Relaxed structures: CuIn4AlTe8

In CuIn4AlTe8, every In atom was replaced by Sc or Ga. Each began in the structure of CuIn4AlTe8, and the atoms and the lattice relaxed within its symmetry.

CuIn4AlTe8 (P-42m), relaxed in LDA (GPAW):
{"group": "P-42m", "cell": {"a": 6.082, "c": 11.919}, "sites": [["Al", "1b", 0.5, 0.5, 0.5], ["Cu", "1a", 0, 0, 0], ["In", "4m", 0, 0.5, 0.2426], ["Te", "4n", 0.2321, 0.2321, 0.3946], ["Te", "4n", 0.2601, 0.2601, 0.8997]]}

CuIn4AlTe8 (P-42m), relaxed in r2SCAN+rVV10+SOC (our DFT code):
{"group": "P-42m", "cell": {"a": 6.206, "c": 12.188}, "sites": [["Al", "1b", 0.5, 0.5, 0.5], ["Cu", "1a", 0, 0, 0], ["In", "4m", 0, 0.5, 0.2435], ["Te", "4n", 0.2382, 0.2382, 0.3932], ["Te", "4n", 0.2563, 0.2563, 0.8954]]}

CuIn4AlTe8 (P-42m), relaxed in HSEsol (our DFT code):
{"group": "P-42m", "cell": {"a": 6.163, "c": 12.1}, "sites": [["Al", "1b", 0.5, 0.5, 0.5], ["Cu", "1a", 0, 0, 0], ["In", "4m", 0, 0.5, 0.2441], ["Te", "4n", 0.2378, 0.2378, 0.3932], ["Te", "4n", 0.2577, 0.2577, 0.894]]}

CuSc4AlTe8 (P-42m), relaxed in HSE06 (our DFT code):
{"group": "P-42m", "cell": {"a": 6.381, "c": 12.269}, "sites": [["Al", "1b", 0.5, 0.5, 0.5], ["Cu", "1a", 0, 0, 0], ["Sc", "4m", 0, 0.5, 0.2463], ["Te", "4n", 0.2449, 0.2449, 0.8811], ["Te", "4n", 0.2507, 0.2507, 0.3885]]}

CuSc4AlTe8 (P-42m), relaxed in r2SCAN (our DFT code):
{"group": "P-42m", "cell": {"a": 6.368, "c": 12.255}, "sites": [["Al", "1b", 0.5, 0.5, 0.5], ["Cu", "1a", 0, 0, 0], ["Sc", "4m", 0, 0.5, 0.2449], ["Te", "4n", 0.2444, 0.2444, 0.884], ["Te", "4n", 0.25, 0.25, 0.3876]]}

CuSc4AlTe8 (P-42m), relaxed in LDA (GPAW):
{"group": "P-42m", "cell": {"a": 6.055, "c": 12.18}, "sites": [["Al", "1b", 0.5, 0.5, 0.5], ["Cu", "1a", 0, 0, 0], ["Sc", "4m", 0, 0.5, 0.2432], ["Te", "4n", 0.2372, 0.2372, 0.3898], ["Te", "4n", 0.2558, 0.2558, 0.8919]]}

CuSc4AlTe8 (P-42m), relaxed in r2SCAN+rVV10+SOC (our DFT code):
{"group": "P-42m", "cell": {"a": 6.27, "c": 12.252}, "sites": [["Al", "1b", 0.5, 0.5, 0.5], ["Cu", "1a", 0, 0, 0], ["Sc", "4m", 0, 0.5, 0.244], ["Te", "4n", 0.2453, 0.2453, 0.3888], ["Te", "4n", 0.2502, 0.2502, 0.8878]]}

CuSc4AlTe8 (P-42m), relaxed in HSEsol (our DFT code):
{"group": "P-42m", "cell": {"a": 6.249, "c": 12.176}, "sites": [["Al", "1b", 0.5, 0.5, 0.5], ["Cu", "1a", 0, 0, 0], ["Sc", "4m", 0, 0.5, 0.2446], ["Te", "4n", 0.2456, 0.2456, 0.3894], ["Te", "4n", 0.2503, 0.2503, 0.8862]]}

CuGa4AlTe8 (P-42m), relaxed in LDA (GPAW):
{"group": "P-42m", "cell": {"a": 5.826, "c": 11.684}, "sites": [["Al", "1b", 0.5, 0.5, 0.5], ["Cu", "1a", 0, 0, 0], ["Ga", "4m", 0, 0.5, 0.2424], ["Te", "4n", 0.2269, 0.2269, 0.3852], ["Te", "4n", 0.2641, 0.2641, 0.8915]]}

CuGa4AlTe8 (P-42m), relaxed in r2SCAN+rVV10+SOC (our DFT code):
{"group": "P-42m", "cell": {"a": 5.913, "c": 11.948}, "sites": [["Al", "1b", 0.5, 0.5, 0.5], ["Cu", "1a", 0, 0, 0], ["Ga", "4m", 0, 0.5, 0.2435], ["Te", "4n", 0.2321, 0.2321, 0.3837], ["Te", "4n", 0.2607, 0.2607, 0.8869]]}

CuGa4AlTe8 (P-42m), relaxed in HSEsol (our DFT code):
{"group": "P-42m", "cell": {"a": 5.871, "c": 11.882}, "sites": [["Al", "1b", 0.5, 0.5, 0.5], ["Cu", "1a", 0, 0, 0], ["Ga", "4m", 0, 0.5, 0.2441], ["Te", "4n", 0.2312, 0.2312, 0.3843], ["Te", "4n", 0.2621, 0.2621, 0.8857]]}

CuSc4AlTe8 (P-42m), held on the lattice of CuIn4AlTe8, relaxed in HSE06 (our DFT code):
{"group": "P-42m", "cell": {"a": 6.258, "c": 12.288}, "sites": [["Al", "1b", 0.5, 0.5, 0.5], ["Cu", "1a", 0, 0, 0], ["Sc", "4m", 0, 0.5, 0.2452], ["Te", "4n", 0.2456, 0.2456, 0.3898], ["Te", "4n", 0.2516, 0.2516, 0.8854]]}

CuSc4AlTe8 (P-42m), held on the lattice of CuIn4AlTe8, relaxed in PBEsol (our DFT code):
{"group": "P-42m", "cell": {"a": 6.178, "c": 12.065}, "sites": [["Al", "1b", 0.5, 0.5, 0.5], ["Cu", "1a", 0, 0, 0], ["Sc", "4m", 0, 0.5, 0.2431], ["Te", "4n", 0.2394, 0.2394, 0.3903], ["Te", "4n", 0.2554, 0.2554, 0.8919]]}

CuSc4AlTe8 (P-42m), held on the lattice of CuIn4AlTe8, relaxed in r2SCAN (our DFT code):
{"group": "P-42m", "cell": {"a": 6.265, "c": 12.274}, "sites": [["Al", "1b", 0.5, 0.5, 0.5], ["Cu", "1a", 0, 0, 0], ["Sc", "4m", 0, 0.5, 0.2443], ["Te", "4n", 0.2459, 0.2459, 0.3888], ["Te", "4n", 0.2496, 0.2496, 0.8871]]}

CuSc4AlTe8 (P-42m), held on the lattice of CuIn4AlTe8, relaxed in LDA (GPAW):
{"group": "P-42m", "cell": {"a": 6.082, "c": 11.919}, "sites": [["Al", "1b", 0.5, 0.5, 0.5], ["Cu", "1a", 0, 0, 0], ["Sc", "4m", 0, 0.5, 0.2427], ["Te", "4n", 0.2366, 0.2366, 0.3904], ["Te", "4n", 0.2574, 0.2574, 0.8934]]}

CuSc4AlTe8 (P-42m), held on the lattice of CuIn4AlTe8, relaxed in r2SCAN+rVV10+SOC (our DFT code):
{"group": "P-42m", "cell": {"a": 6.206, "c": 12.188}, "sites": [["Al", "1b", 0.5, 0.5, 0.5], ["Cu", "1a", 0, 0, 0], ["Sc", "4m", 0, 0.5, 0.2436], ["Te", "4n", 0.2423, 0.2423, 0.3899], ["Te", "4n", 0.254, 0.254, 0.89]]}

CuSc4AlTe8 (P-42m), held on the lattice of CuIn4AlTe8, relaxed in HSEsol (our DFT code):
{"group": "P-42m", "cell": {"a": 6.163, "c": 12.101}, "sites": [["Al", "1b", 0.5, 0.5, 0.5], ["Cu", "1a", 0, 0, 0], ["Sc", "4m", 0, 0.5, 0.2438], ["Te", "4n", 0.2413, 0.2413, 0.3907], ["Te", "4n", 0.2559, 0.2559, 0.8897]]}
